Relaxed structures from a DFT study of the reaction Si-CH3 + HF → Si-F + CH4 of one molecule with one Si-CH3 bond in organosilicate glass (SiCOH) with one methyl group to three Si (modelled as Si30C10O55H30)

They can include metastable forms, forms that only their symmetry keeps from distorting, and reference structures, such as a clean host or a free molecule. Many lattices were held, and may come from another functional. Learned potentials proposed many of the starting structures, and made any amorphous part.

A cell of the film after the reaction, with the volatile product taken out (9 C, 1 F, 27 H, 55 O and 30 Si atoms), relaxed in r2SCAN+rVV10:
122
Lattice="11.9512 -0.0943 0.067 -0.0942 12.1278 0.0674 0.0664 0.0679 11.9111" pbc="T T T"
Si 2.792 2.453 0.172
O 2.607 5.959 0.152
Si 9.495 11.794 0.286
O 2.963 10.719 0.401
O 8.727 3.704 0.567
Si 8.358 5.295 0.598
C 7.852 11.034 0.58
O 3.491 1.14 0.807
O 9.742 6.146 0.802
H 7.944 9.984 0.878
O 1.83 3.082 1.3
O 0.335 6.928 1.29
O 11.542 4.362 1.444
H 7.29 11.567 1.352
Si 2.757 11.893 1.494
O 10.504 11.606 1.561
Si 11.033 5.864 1.73
O 1.156 12.115 1.682
H 6.257 5.07 1.811
C 7.192 5.616 1.977
O 11.509 1.878 2.068
Si 0.453 3.303 2.08
H 6.951 6.681 2.058
Si 11.759 0.299 2.257
H 7.619 5.288 2.931
H 4.165 2.822 3.028
H 4.59 11.23 3.008
H 5.142 1.349 3.064
H 9.723 8.69 3.052
C 3.504 11.345 3.078
O 10.585 6.01 3.277
H 3.081 10.362 3.317
H 8.606 11.055 3.347
H 5.891 2.91 3.402
H 11.448 8.566 3.42
C 4.983 2.312 3.549
O 0.812 3.677 3.606
H 10.635 10.117 3.566
C 10.512 9.048 3.721
O 11.714 0.001 3.843
H 5.39 6.016 3.804
H 8.05 0.462 3.877
H 3.269 12.015 3.91
H 6.987 11.114 4.061
C 8.006 11.512 4.136
H 4.745 7.367 4.734
O 2.662 5.122 4.782
C 5.188 6.369 4.819
Si 10.509 5.745 4.874
Si 1.213 4.434 4.972
O 10.694 2.095 5.151
O 9.565 4.463 5.209
Si 11.344 0.612 5.291
O 0.068 5.526 5.326
H 6.143 6.457 5.348
Si 4.665 2.233 5.357
Si 10.135 8.666 5.477
O 9.88 7.047 5.603
Si 4.037 5.229 5.667
O 3.223 1.568 5.755
Si 8.677 11.159 5.819
O 4.69 3.76 5.915
O 8.229 2.319 6.011
Si 9.674 3.041 5.982
O 8.842 9.537 6.026
O 10.172 11.772 6.049
O 0.737 0.789 6.112
O 5.797 1.345 6.107
O 1.32 3.368 6.183
O 11.418 9.042 6.399
H 4.406 9.091 6.402
Si 1.851 1.88 6.551
Si 7.236 1.323 6.831
O 7.707 11.922 6.9
H 4.211 10.742 7.014
O 3.65 5.779 7.133
C 4.395 9.703 7.309
O 10.223 3.24 7.485
Si 0.014 9.24 7.836
O 1.627 9.285 7.768
H 5.388 9.653 7.764
O 1.227 6.063 8.146
H 5.812 6.921 8.095
O 2.058 1.802 8.151
O 7.117 1.871 8.336
H 7.577 6.821 8.265
Si 2.816 6.104 8.45
Si 3.091 9.137 8.464
O 11.406 10.47 8.637
C 6.636 6.961 8.81
O 11.445 7.874 8.768
O 3.253 7.583 8.943
Si 10.658 3.737 8.956
O 10.718 5.356 8.996
Si 11.938 6.398 9.176
O 0.189 3.311 9.27
H 6.657 7.96 9.258
O 6.363 4.204 9.415
Si 1.11 1.996 9.453
O 0.094 0.755 9.593
Si 6.447 2.605 9.598
O 3.151 5.055 9.635
F 4.992 2.001 9.758
O 3.132 9.997 9.841
O 9.572 3.201 10.01
Si 11.59 11.25 10.035
Si 6.486 5.685 10.114
O 0.502 6.504 10.641
O 2.014 2.117 10.771
O 7.303 2.249 10.917
O 0.808 10.687 10.859
O 10.218 11.181 10.876
Si 3.727 5.187 11.149
O 7.797 5.761 11.068
O 5.18 5.894 11.089
Si 2.225 9.992 11.177
Si 8.829 2.64 11.331
H 7.335 11.139 11.566
O 1.935 8.498 11.699
O 3.923 3.694 11.751
O 9.559 1.334 11.886
Si 1.385 7.009 11.899

A cell of the film after the reaction, with the volatile product taken out (9 C, 1 F, 27 H, 55 O and 30 Si atoms), relaxed in r2SCAN+rVV10:
122
Lattice="11.9512 -0.0943 0.067 -0.0942 12.1278 0.0674 0.0664 0.0679 11.9111" pbc="T T T"
O 2.598 5.946 0.144
Si 2.797 2.455 0.168
Si 9.484 11.794 0.307
O 2.947 10.742 0.395
O 8.688 3.727 0.562
Si 8.34 5.322 0.58
C 7.873 10.974 0.616
O 3.491 1.154 0.832
O 9.733 6.157 0.794
H 8.01 9.925 0.897
O 1.804 3.095 1.261
O 0.332 6.9 1.303
O 11.5 4.343 1.446
H 7.304 11.475 1.403
O 10.532 11.598 1.55
Si 2.774 11.898 1.512
Si 11.014 5.853 1.732
H 6.241 5.104 1.801
O 1.18 12.111 1.75
C 7.168 5.669 1.947
H 6.911 6.732 1.993
O 11.517 1.867 2.091
Si 0.444 3.304 2.072
Si 11.766 0.288 2.279
H 7.602 5.378 2.91
H 5.138 1.399 3.044
H 4.19 2.891 3.023
H 9.698 8.677 3.05
H 4.667 11.254 2.952
C 3.581 11.331 3.06
O 10.557 6.001 3.277
H 3.198 10.329 3.286
H 5.915 2.94 3.414
H 11.426 8.556 3.41
H 8.639 11.091 3.353
C 4.994 2.357 3.544
H 10.613 10.108 3.545
O 0.829 3.704 3.585
C 10.492 9.041 3.711
O 11.674 -0.019 3.862
H 8.086 0.498 3.883
H 5.483 6.001 3.874
H 3.353 11.973 3.915
H 7.009 11.156 4.04
C 8.029 11.546 4.135
H 4.769 7.369 4.727
O 2.668 5.144 4.782
Si 10.501 5.749 4.877
C 5.213 6.378 4.862
Si 1.218 4.452 4.959
O 10.698 2.103 5.156
O 9.567 4.468 5.234
Si 11.333 0.614 5.306
Si 4.661 2.253 5.348
O 0.068 5.541 5.313
H 6.133 6.488 5.446
Si 10.118 8.671 5.47
O 9.87 7.053 5.603
O 3.218 1.578 5.723
Si 4.034 5.244 5.68
Si 8.672 11.173 5.825
O 4.676 3.771 5.93
O 8.229 2.318 6.004
Si 9.675 3.04 5.994
O 8.828 9.548 6.016
O 0.738 0.795 6.11
O 5.79 1.359 6.095
O 10.161 11.791 6.088
O 1.319 3.379 6.165
H 4.388 9.07 6.432
O 11.396 9.055 6.395
Si 1.853 1.892 6.533
Si 7.226 1.331 6.823
O 7.685 11.925 6.897
H 4.168 10.724 7.026
O 3.633 5.795 7.141
C 4.362 9.691 7.333
O 10.216 3.221 7.503
Si -0.017 9.219 7.837
O 1.595 9.251 7.774
H 5.352 9.658 7.796
O 2.079 1.818 8.131
H 5.78 6.957 8.095
O 1.208 6.041 8.158
H 7.546 6.827 8.226
O 7.114 1.887 8.326
Si 2.796 6.094 8.463
Si 3.054 9.122 8.482
O 11.4 7.839 8.74
O 11.381 10.437 8.662
C 6.621 6.984 8.792
Si 10.658 3.704 8.978
O 10.712 5.322 9.034
O 3.221 7.571 8.974
Si 11.919 6.382 9.184
H 6.67 7.982 9.238
O 0.192 3.279 9.279
Si 1.137 1.978 9.442
O 6.369 4.226 9.389
O 0.148 0.716 9.574
Si 6.436 2.627 9.579
O 3.143 5.035 9.634
F 4.974 2.036 9.72
O 3.075 9.994 9.851
O 9.582 3.154 10.035
Si 11.578 11.237 10.046
Si 6.48 5.705 10.094
O 0.495 6.534 10.644
O 2.05 2.097 10.755
O 7.276 2.267 10.907
O 0.753 10.645 10.906
O 10.191 11.236 10.863
O 7.796 5.789 11.043
Si 3.726 5.183 11.145
O 5.174 5.901 11.073
Si 2.193 9.986 11.203
Si 8.797 2.639 11.35
H 7.341 11.07 11.61
O 3.934 3.695 11.756
O 1.942 8.495 11.754
Si 1.381 7.005 11.912
O 9.489 1.336 11.96

A cell of the film with the gas or its products, at a minimum along the reaction's path (10 C, 1 F, 31 H, 55 O and 30 Si atoms), relaxed in r2SCAN+rVV10:
127
Lattice="11.9512 -0.0943 0.067 -0.0942 12.1278 0.0674 0.0664 0.0679 11.9111" pbc="T T T"
O 2.576 5.854 0.139
Si 2.767 2.33 0.186
Si 9.564 11.726 0.306
O 2.99 10.629 0.417
C 7.88 11.05 0.567
O 8.786 3.585 0.661
Si 8.361 5.163 0.681
O 3.488 1.05 0.873
O 9.727 6.059 0.856
H 7.921 10.001 0.879
O 1.771 2.979 1.256
O 0.334 6.832 1.292
H 7.334 11.618 1.325
O 11.515 4.266 1.486
Si 2.747 11.788 1.521
O 10.507 11.505 1.628
O 1.144 12.028 1.653
Si 11.033 5.78 1.758
H 6.283 4.947 1.967
Si 0.441 3.211 2.097
C 7.226 5.492 2.08
H 6.99 6.56 2.137
O 11.504 1.782 2.168
Si 11.775 0.2 2.298
F 4 4.667 2.447
H 4.5 2.276 2.983
H 7.688 5.193 3.028
H 9.755 8.576 3.08
H 4.494 10.983 3.062
C 3.426 11.212 3.124
H 3.41 4.845 3.174
O 10.637 5.937 3.319
H 5.498 0.865 3.376
H 11.491 8.471 3.404
H 2.903 10.283 3.381
H 8.682 10.959 3.393
H 6.174 2.495 3.478
O 0.896 3.621 3.591
H 10.666 10.015 3.556
C 5.272 1.894 3.656
C 10.559 8.947 3.725
H 8.145 0.374 3.922
H 5.53 6.14 3.942
H 3.26 11.921 3.939
O 11.701 12.004 3.947
H 7.077 11.03 4.132
C 8.098 11.425 4.189
O 2.774 5.037 4.704
Si 10.604 5.671 4.914
H 4.748 7.379 4.932
Si 1.302 4.359 4.957
C 5.246 6.405 4.962
O 10.835 2.022 5.178
Si 11.452 0.524 5.318
O 9.687 4.379 5.27
O 0.184 5.466 5.328
Si 4.831 2.095 5.424
Si 10.23 8.587 5.494
H 6.158 6.502 5.56
Si 4.134 5.135 5.663
O 9.989 6.969 5.658
O 3.362 1.497 5.837
O 4.84 3.686 5.763
Si 8.784 11.083 5.868
O 8.35 2.198 5.977
Si 9.786 2.94 6.01
O 0.869 0.708 6.104
O 8.954 9.461 6.072
O 10.274 11.712 6.1
O 1.453 3.302 6.165
H 4.353 9.178 6.336
O 5.9 1.32 6.364
O 11.538 8.983 6.375
Si 1.957 1.811 6.568
Si 7.411 1.26 6.926
O 7.819 11.834 6.957
O 3.623 5.514 7.135
H 4.282 10.748 7.146
C 4.428 9.673 7.309
O 10.298 3.1 7.531
H 5.442 9.524 7.69
Si 0.062 9.168 7.839
O 1.674 9.221 7.847
O 1.251 6.004 8.143
H 5.849 6.652 8.113
O 2.088 1.753 8.176
H 7.612 6.514 8.294
O 7.479 1.858 8.411
Si 2.839 5.98 8.441
Si 3.164 9.037 8.473
O 11.406 10.381 8.63
O 11.452 7.796 8.732
C 6.673 6.696 8.83
O 3.353 7.459 8.845
Si 10.7 3.659 8.991
O 10.745 5.278 8.953
H 5.184 0.423 9.104
H 4.179 1.867 9.228
Si 11.949 6.328 9.158
H 6.715 7.71 9.241
O 0.238 3.254 9.326
O 0.069 0.679 9.528
Si 1.111 1.904 9.466
O 6.329 3.968 9.553
O 3.141 4.958 9.65
C 5.026 1.345 9.675
Si 6.553 2.356 9.663
O 3.256 9.832 9.887
Si 11.628 11.169 10.018
O 9.636 3.183 10.086
Si 6.483 5.469 10.181
O 0.484 6.443 10.631
H 4.764 1.049 10.694
O 2.008 1.919 10.794
O 0.917 10.644 10.771
O 10.306 11.065 10.931
O 7.432 2.079 11.007
O 5.168 5.765 11.126
Si 3.713 5.071 11.171
O 7.78 5.588 11.151
Si 2.282 9.894 11.175
Si 8.93 2.551 11.395
H 7.377 11.171 11.545
O 3.891 3.548 11.701
O 1.919 8.417 11.705
O 9.749 1.267 11.892
Si 1.374 6.921 11.894

A cell of the film with the gas or its products, at a minimum along the reaction's path (10 C, 1 F, 31 H, 55 O and 30 Si atoms), relaxed in r2SCAN+rVV10:
127
Lattice="11.9512 -0.0943 0.067 -0.0942 12.1278 0.0674 0.0664 0.0679 11.9111" pbc="T T T"
Si 2.798 2.323 0.201
O 2.641 5.815 0.178
Si 9.591 11.707 0.297
O 3.023 10.615 0.376
O 8.826 3.553 0.64
C 7.9 11.047 0.559
Si 8.399 5.129 0.654
O 9.757 6.027 0.846
O 3.505 1.02 0.858
H 7.932 10.005 0.893
O 1.858 2.983 1.318
O 0.358 6.822 1.26
H 7.351 11.633 1.301
O 11.574 4.254 1.478
Si 2.773 11.748 1.503
O 10.529 11.5 1.624
O 1.17 11.99 1.646
Si 11.072 5.764 1.745
H 6.308 4.86 1.886
C 7.226 5.439 2.033
O 11.559 1.771 2.132
Si 0.489 3.203 2.112
H 6.954 6.499 2.079
Si 11.806 0.187 2.288
H 4.477 2.187 2.944
H 7.665 5.153 2.995
H 9.855 8.571 3.037
H 4.527 10.925 3.025
C 3.455 11.136 3.09
O 10.667 5.919 3.303
H 2.949 10.186 3.306
H 8.724 10.951 3.347
H 5.487 0.794 3.351
H 6.153 2.427 3.451
H 11.578 8.453 3.451
C 5.253 1.823 3.624
O 0.895 3.601 3.621
H 10.751 10.001 3.566
F 2.3 7.563 3.738
C 10.629 8.932 3.721
H 5.412 6.142 3.844
H 8.145 0.355 3.861
H 3.272 11.812 3.929
O 11.72 12.019 3.942
H 7.099 10.992 4.043
H 2.431 6.678 4.061
C 8.111 11.406 4.128
O 2.677 5.16 4.772
Si 10.562 5.649 4.894
C 5.225 6.371 4.896
H 4.786 7.372 4.942
Si 1.269 4.35 4.991
O 10.819 2.027 5.158
O 9.614 4.367 5.213
Si 11.436 0.529 5.309
Si 4.79 2.051 5.385
O 0.105 5.4 5.378
H 6.188 6.388 5.416
Si 10.229 8.569 5.473
O 4.74 3.654 5.639
Si 4.101 5.133 5.631
O 9.946 6.955 5.622
O 3.34 1.425 5.817
Si 8.768 11.068 5.818
O 8.329 2.178 5.95
Si 9.753 2.941 5.974
O 8.945 9.45 6.023
O 0.829 0.709 6.131
O 10.248 11.712 6.071
O 1.495 3.284 6.177
H 4.292 9.204 6.264
O 5.873 1.344 6.359
O 11.515 8.938 6.393
Si 1.957 1.777 6.574
Si 7.39 1.24 6.897
O 7.778 11.81 6.894
H 4.327 10.738 7.137
O 3.723 5.471 7.158
C 4.435 9.654 7.252
O 10.269 3.132 7.491
H 5.458 9.447 7.582
Si 0.082 9.141 7.838
O 1.694 9.209 7.814
O 1.305 5.966 8.117
H 5.891 6.618 8.086
O 2.118 1.711 8.182
H 7.652 6.479 8.271
O 7.485 1.814 8.39
Si 2.892 5.957 8.431
Si 3.185 9.023 8.434
O 11.426 10.357 8.626
C 6.712 6.663 8.804
O 3.384 7.447 8.817
O 11.52 7.77 8.763
Si 10.71 3.647 8.955
O 10.794 5.263 8.953
H 5.213 0.374 9.146
Si 0.066 6.388 9.087
H 4.203 1.818 9.209
H 6.756 7.677 9.214
O 0.239 3.205 9.265
Si 1.133 1.879 9.466
O 6.354 3.936 9.536
O 0.123 0.634 9.568
Si 6.575 2.322 9.65
C 5.047 1.314 9.684
O 3.176 4.948 9.659
O 3.28 9.821 9.848
Si 11.656 11.122 10.025
O 9.651 3.166 10.053
Si 6.524 5.439 10.157
O 0.582 6.38 10.619
H 4.776 1.05 10.708
O 2.015 1.972 10.805
O 0.928 10.562 10.773
O 10.329 11.025 10.932
O 7.462 2.051 10.989
O 7.826 5.553 11.121
O 5.218 5.74 11.117
Si 2.322 9.853 11.149
Si 3.761 5.05 11.17
Si 8.964 2.524 11.367
H 7.406 11.153 11.531
O 3.944 3.535 11.733
O 2.007 8.367 11.681
O 9.789 1.244 11.856
Si 1.437 6.886 11.897

A cell of the film with the gas or its products, at a minimum along the reaction's path (10 C, 1 F, 31 H, 55 O and 30 Si atoms), relaxed in r2SCAN+rVV10:
127
Lattice="11.9512 -0.0943 0.067 -0.0942 12.1278 0.0674 0.0664 0.0679 11.9111" pbc="T T T"
O 2.545 5.723 0.12
Si 2.728 2.236 0.218
Si 9.514 11.606 0.316
O 2.946 10.511 0.421
C 7.838 10.926 0.619
O 8.715 3.451 0.67
Si 8.305 5.033 0.707
O 3.454 0.934 0.853
O 9.68 5.911 0.892
H 7.89 9.873 0.913
O 0.292 6.71 1.267
O 1.814 2.891 1.363
H 7.306 11.48 1.397
O 11.512 4.141 1.496
Si 2.748 11.669 1.534
O 10.509 11.388 1.599
O 1.153 11.886 1.746
Si 11.008 5.649 1.768
H 6.211 4.772 1.938
O 11.511 1.656 2.14
Si 0.43 3.095 2.138
C 7.133 5.345 2.084
H 6.858 6.402 2.136
Si 11.755 0.073 2.313
H 6.704 9.029 2.954
H 4.619 10.997 2.989
H 4.237 2.49 3.122
H 7.562 5.059 3.051
H 9.685 8.428 3.064
C 3.536 11.114 3.093
H 5.262 1.055 3.245
O 10.631 5.814 3.331
H 3.127 10.128 3.341
H 5.313 7.986 3.357
H 11.425 8.377 3.388
H 8.569 10.841 3.374
H 5.948 2.654 3.54
H 10.553 9.898 3.522
C 5.057 2.031 3.685
O 0.805 3.483 3.655
C 10.48 8.829 3.704
C 6.178 8.513 3.76
H 8.386 0.363 3.889
H 3.325 11.781 3.934
O 11.609 11.894 3.964
H 7.017 11.275 4.099
H 6.844 7.796 4.242
C 8.099 11.431 4.162
H 5.848 9.242 4.502
O 2.674 4.913 4.81
Si 10.533 5.549 4.924
Si 1.218 4.225 5.018
F 5.052 5.88 4.973
O 10.746 1.901 5.191
Si 11.364 0.404 5.34
O 9.595 4.264 5.253
O 0.088 5.319 5.393
Si 4.697 1.991 5.485
Si 10.144 8.476 5.473
O 9.912 6.858 5.644
Si 4.004 4.971 5.73
Si 8.709 10.98 5.848
O 3.259 1.322 5.876
O 8.257 2.087 5.962
Si 9.692 2.83 6.003
O 4.665 3.537 6.009
O 8.858 9.355 6.021
O 0.767 0.573 6.146
O 10.197 11.588 6.133
O 1.372 3.158 6.224
O 5.82 1.169 6.306
O 11.438 8.885 6.371
H 4.43 8.771 6.461
Si 1.863 1.661 6.617
Si 7.321 1.136 6.9
O 7.729 11.712 6.936
H 4.232 10.46 6.962
O 3.671 5.653 7.134
C 4.408 9.442 7.326
O 10.191 2.997 7.529
Si 0.014 9.053 7.819
O 1.629 9.1 7.781
H 5.396 9.415 7.797
O 1.23 5.859 8.128
H 5.863 6.572 8.107
O 2.015 1.597 8.225
H 7.617 6.443 8.327
O 7.377 1.738 8.382
Si 2.81 5.918 8.46
Si 3.087 8.937 8.487
O 11.434 7.668 8.711
O 11.388 10.256 8.652
C 6.667 6.613 8.846
O 10.705 5.163 8.94
H 5.022 0.412 9.03
Si 10.624 3.546 8.983
O 3.223 7.385 8.99
Si 11.923 6.199 9.136
H 4.088 1.884 9.282
O 0.155 3.121 9.308
H 6.697 7.623 9.268
Si 1.033 1.784 9.506
O 6.31 3.877 9.548
Si 6.488 2.259 9.649
O 3.145 4.831 9.608
O 11.962 0.454 9.667
C 4.927 1.301 9.663
O 3.128 9.807 9.859
O 9.568 3.08 10.091
Si 11.557 11.032 10.052
Si 6.464 5.375 10.182
O 0.463 6.317 10.609
H 4.691 0.954 10.672
O 1.908 1.874 10.85
O 0.806 10.506 10.864
O 10.203 10.933 10.919
O 7.37 1.954 10.986
Si 3.688 4.957 11.14
O 5.137 5.66 11.119
O 7.745 5.482 11.172
Si 2.21 9.789 11.19
Si 8.864 2.428 11.393
H 7.315 11.057 11.609
O 3.86 3.448 11.718
O 1.904 8.291 11.697
O 9.683 1.145 11.891
Si 1.342 6.8 11.878

A cell of the film after the reaction, with the volatile product taken out (9 C, 1 F, 27 H, 55 O and 30 Si atoms), relaxed in r2SCAN+rVV10:
122
Lattice="11.9512 -0.0943 0.067 -0.0942 12.1278 0.0674 0.0664 0.0679 11.9111" pbc="T T T"
O 2.537 5.723 0.135
Si 2.722 2.235 0.212
Si 9.506 11.624 0.288
O 2.943 10.505 0.431
C 7.811 10.978 0.554
O 8.746 3.458 0.671
Si 8.308 5.032 0.731
O 3.442 0.931 0.854
O 9.669 5.932 0.914
H 7.836 9.941 0.904
O 1.793 2.886 1.345
O 0.284 6.737 1.261
H 7.259 11.578 1.283
O 11.514 4.168 1.497
Si 2.7 11.676 1.522
O 10.45 11.416 1.612
O 1.097 11.914 1.652
Si 11.007 5.673 1.775
H 6.226 4.728 1.974
O 11.479 1.683 2.136
Si 0.419 3.109 2.13
C 7.149 5.298 2.131
H 6.869 6.351 2.237
Si 11.725 0.098 2.285
H 4.284 2.306 3.063
H 7.593 4.97 3.078
H 9.69 8.441 3.091
H 4.457 10.918 3.08
C 3.385 11.125 3.132
H 5.337 0.907 3.307
O 10.644 5.837 3.342
H 11.43 8.399 3.408
H 2.879 10.188 3.395
H 8.566 10.833 3.395
H 5.984 2.539 3.49
O 0.813 3.491 3.644
H 10.551 9.914 3.553
C 5.105 1.909 3.669
C 10.482 8.843 3.73
H 8.015 0.237 3.936
H 3.197 11.837 3.939
O 11.638 11.909 3.935
H 6.97 10.877 4.155
C 7.986 11.288 4.2
O 2.685 4.925 4.792
Si 10.55 5.557 4.933
Si 1.233 4.231 5.006
F 5.038 5.95 4.974
O 10.762 1.911 5.173
Si 11.375 0.412 5.311
O 9.608 4.271 5.25
O 0.105 5.322 5.393
Si 4.728 1.977 5.465
Si 10.171 8.479 5.502
Si 4.023 4.979 5.7
O 9.942 6.861 5.67
O 3.281 1.337 5.877
O 4.718 3.549 5.903
Si 8.704 10.959 5.87
O 8.276 2.084 5.957
Si 9.708 2.833 5.993
O 0.778 0.578 6.121
O 8.892 9.342 6.087
O 10.194 11.595 6.076
O 1.39 3.163 6.21
O 5.838 1.182 6.33
H 4.449 8.839 6.431
O 11.486 8.89 6.37
Si 1.874 1.665 6.603
Si 7.344 1.147 6.912
H 4.264 10.51 6.998
O 7.758 11.724 6.968
O 3.69 5.584 7.139
C 4.437 9.477 7.322
O 10.211 2.997 7.518
Si 0.044 9.068 7.823
O 1.658 9.127 7.806
H 5.427 9.428 7.784
O 1.253 5.876 8.121
H 5.875 6.607 8.135
O 2.015 1.597 8.211
O 7.401 1.768 8.387
H 7.627 6.485 8.371
Si 2.833 5.909 8.453
Si 3.127 8.943 8.484
O 11.393 10.272 8.637
O 11.462 7.686 8.717
O 10.725 5.178 8.909
C 6.671 6.645 8.882
O 3.271 7.381 8.949
H 5.044 0.428 9.031
Si 10.637 3.562 8.967
Si 11.943 6.209 9.127
H 4.103 1.897 9.276
O 0.164 3.132 9.303
H 6.691 7.651 9.315
Si 1.037 1.791 9.495
O 6.311 3.902 9.549
Si 6.501 2.285 9.65
O 3.143 4.839 9.622
O 11.96 0.466 9.659
C 4.944 1.319 9.661
O 3.189 9.786 9.873
Si 11.574 11.04 10.041
O 9.572 3.12 10.076
Si 6.461 5.392 10.204
O 0.467 6.308 10.606
H 4.707 0.975 10.67
O 1.921 1.875 10.832
O 0.846 10.513 10.818
O 10.235 10.922 10.928
O 7.381 1.987 10.989
O 5.13 5.667 11.136
Si 3.682 4.961 11.154
O 7.733 5.488 11.206
Si 2.235 9.784 11.179
Si 8.884 2.452 11.378
H 7.326 11.072 11.52
O 3.858 3.45 11.728
O 1.907 8.288 11.677
O 9.711 1.159 11.836
Si 1.338 6.802 11.876

A cell of the film after the reaction, with the volatile product taken out (9 C, 1 F, 27 H, 55 O and 30 Si atoms), relaxed in r2SCAN+rVV10:
122
Lattice="11.9512 -0.0943 0.067 -0.0942 12.1278 0.0674 0.0664 0.0679 11.9111" pbc="T T T"
Si 2.69 2.306 0.121
Si 9.467 11.684 0.212
O 2.912 10.575 0.337
C 7.781 11.025 0.499
O 8.703 3.528 0.581
Si 8.28 5.107 0.629
O 3.411 1.002 0.758
O 9.648 5.996 0.81
H 7.815 9.98 0.824
O 0.261 6.797 1.176
O 1.772 2.96 1.261
H 7.247 11.606 1.256
O 11.485 4.23 1.41
Si 2.681 11.743 1.432
O 10.43 11.474 1.522
O 1.08 11.97 1.585
Si 10.979 5.736 1.683
H 6.188 4.847 1.868
O 11.456 1.742 2.033
Si 0.392 3.17 2.041
C 7.12 5.402 2.023
H 6.859 6.461 2.114
Si 11.701 0.159 2.198
H 4.234 2.469 3.006
H 7.553 5.078 2.975
H 9.646 8.522 2.999
H 4.479 11.031 2.964
C 3.399 11.197 3.028
H 5.26 1.041 3.187
O 10.605 5.9 3.247
H 11.385 8.457 3.319
H 2.934 10.237 3.284
H 8.522 10.888 3.305
H 5.941 2.652 3.431
H 10.525 9.982 3.472
C 5.051 2.032 3.591
O 0.776 3.54 3.56
C 10.443 8.912 3.642
H 7.998 0.307 3.837
H 3.191 11.892 3.845
O 11.604 11.98 3.85
H 6.927 10.966 4.065
C 7.95 11.358 4.106
O 2.646 4.975 4.705
Si 10.509 5.619 4.837
Si 1.192 4.285 4.92
F 5.009 5.978 4.867
O 10.721 1.975 5.091
Si 11.334 0.476 5.226
O 9.565 4.334 5.154
O 0.063 5.379 5.299
Si 4.68 2.048 5.389
Si 10.126 8.542 5.411
Si 3.981 5.04 5.617
O 9.9 6.923 5.575
O 3.236 1.393 5.789
Si 8.661 11.022 5.777
O 8.232 2.148 5.865
Si 9.664 2.899 5.904
O 4.66 3.609 5.866
O 0.733 0.637 6.043
O 8.843 9.404 5.992
O 10.151 11.655 5.984
O 1.346 3.221 6.128
O 5.796 1.239 6.234
H 4.405 8.92 6.34
O 11.434 8.954 6.287
Si 1.832 1.722 6.519
Si 7.301 1.209 6.819
H 4.212 10.588 6.908
O 7.714 11.785 6.875
O 3.645 5.691 7.035
C 4.389 9.556 7.231
O 10.162 3.07 7.43
Si -0.002 9.135 7.737
O 1.611 9.193 7.709
H 5.379 9.511 7.694
O 1.211 5.945 8.034
H 5.844 6.669 8.032
O 1.977 1.653 8.128
O 7.36 1.828 8.295
H 7.596 6.558 8.272
Si 2.793 5.99 8.359
Si 3.079 9.019 8.392
O 11.419 7.753 8.635
O 11.352 10.34 8.554
O 10.684 5.243 8.83
C 6.638 6.713 8.781
H 5.004 0.496 8.941
Si 10.599 3.627 8.88
O 3.225 7.46 8.866
Si 11.903 6.276 9.043
H 4.062 1.965 9.183
O 0.129 3.197 9.205
H 6.652 7.719 9.213
Si 0.998 1.855 9.408
O 6.281 3.969 9.45
O 3.118 4.913 9.519
O 11.917 0.534 9.579
C 4.904 1.388 9.569
Si 6.462 2.351 9.556
O 3.135 9.868 9.777
O 9.542 3.173 9.994
Si 11.53 11.107 9.959
Si 6.433 5.46 10.103
O 0.432 6.377 10.52
H 4.668 1.045 10.578
O 1.878 1.946 10.748
O 0.798 10.581 10.743
O 10.186 10.992 10.84
O 7.34 2.054 10.897
O 5.104 5.733 11.039
Si 3.655 5.03 11.053
O 7.71 5.557 11.1
Si 2.192 9.857 11.09
Si 8.841 2.515 11.294
H 7.271 11.14 11.48
O 3.824 3.519 11.626
O 1.873 8.359 11.588
O 9.655 1.22 11.77
Si 1.309 6.87 11.786
O 2.578 5.862 11.946
